Relaxed structures from a DFT study of a free-standing (101) film of 8 cation layers cut from polar orthorhombic (Pca21) HfO2; polar axis c, with 1 × (O replaced by N on the positive face and H⁺ added on the negative face) per 36 Å² cell

They can include metastable forms, forms that only their symmetry keeps from distorting, and reference structures, such as a clean host or a free molecule. Many lattices were held, and may come from another functional. Learned potentials proposed many of the starting structures, and made any amorphous part.

A film (1 H, 16 Hf, 1 N and 31 O atoms), relaxed in r2SCAN+rVV10:
49
Lattice="5.0147 0 0 0 7.2581 0 0 0 28.6" pbc="T T F"
O 2.072 5.783 7.021
O 2.105 2.126 7.716
Hf 1.266 4.12 7.833
O 4.491 3.334 7.875
Hf 1.442 0.18 8.052
O 0.234 5.85 8.678
Hf 3.604 2.242 9.347
N 2.717 0.125 9.535
O 0.29 1.155 9.602
O 2.257 4.026 9.579
Hf 3.723 5.582 9.911
O 4.633 3.814 10.562
Hf 1.37 0.341 11.27
O 2.7 2.066 11.333
O 4.667 6.488 11.507
Hf 1.32 3.68 11.612
O 2.294 5.566 11.574
O 0.38 1.938 12.337
O 2.294 0.187 13.203
Hf 3.659 5.684 13.193
O 0.352 4.584 13.294
Hf 3.663 1.801 13.361
O 2.703 3.668 13.352
O 4.616 0.072 14.166
Hf 1.335 3.785 14.99
O 2.687 5.551 15.046
O 2.286 1.796 15.148
O 4.637 2.696 15.081
Hf 1.322 7.19 15.206
O 0.353 5.436 15.957
Hf 3.663 1.929 16.758
O 2.321 3.666 16.845
O 0.352 0.813 16.912
Hf 3.652 5.281 17.007
O 2.712 7.178 16.973
O 4.658 3.546 17.775
Hf 1.346 0.005 18.594
O 2.652 1.8 18.656
O 4.616 6.202 18.726
O 2.283 5.29 18.772
Hf 1.265 3.47 18.995
O 0.321 1.622 19.606
Hf 3.683 5.399 20.365
Hf 3.574 1.556 20.455
O 0.322 4.366 20.502
O 2.321 7.204 20.464
O 2.849 3.414 20.7
O 4.497 7.056 21.521
H 0.451 7.036 21.579

A film (1 H, 16 Hf, 1 N and 31 O atoms), relaxed in r2SCAN+rVV10:
49
Lattice="5.0147 0 0 0 7.2581 0 0 0 27.9" pbc="T T F"
O 4.511 2.938 7.015
O 2.371 5.629 7.102
O 2.052 2.092 7.155
Hf 1.387 0.181 7.475
Hf 1.04 4.017 7.533
O 5.008 5.886 7.637
Hf 3.592 2.173 8.636
N 2.651 0.204 8.99
O 0.244 1.031 8.974
O 2.415 3.888 9.038
Hf 3.576 5.629 9
O 4.946 3.862 9.421
Hf 1.332 0.329 10.661
O 2.748 2.088 10.745
O 4.682 6.389 10.726
Hf 1.375 3.684 10.936
O 2.297 5.576 10.863
O 0.349 2.001 11.602
Hf 3.681 5.719 12.449
O 2.304 0.2 12.547
O 0.344 4.576 12.582
Hf 3.661 1.833 12.688
O 2.719 3.719 12.676
O 4.668 0.095 13.405
Hf 1.347 3.831 14.3
O 4.658 2.724 14.4
O 2.711 5.59 14.354
O 2.3 1.834 14.461
Hf 1.342 7.216 14.519
O 0.364 5.475 15.256
Hf 3.676 1.972 16.074
O 0.356 0.842 16.217
O 2.328 3.706 16.157
Hf 3.659 5.321 16.31
O 2.723 7.218 16.285
O 4.668 3.589 17.084
Hf 1.355 0.045 17.904
O 2.66 1.842 17.967
O 4.627 6.24 18.034
O 2.293 5.332 18.079
Hf 1.276 3.512 18.304
O 0.328 1.663 18.911
Hf 3.694 5.44 19.671
Hf 3.584 1.598 19.764
O 0.332 4.406 19.811
O 2.33 7.245 19.773
O 2.858 3.456 20.007
O 4.508 7.097 20.827
H 0.462 7.077 20.885
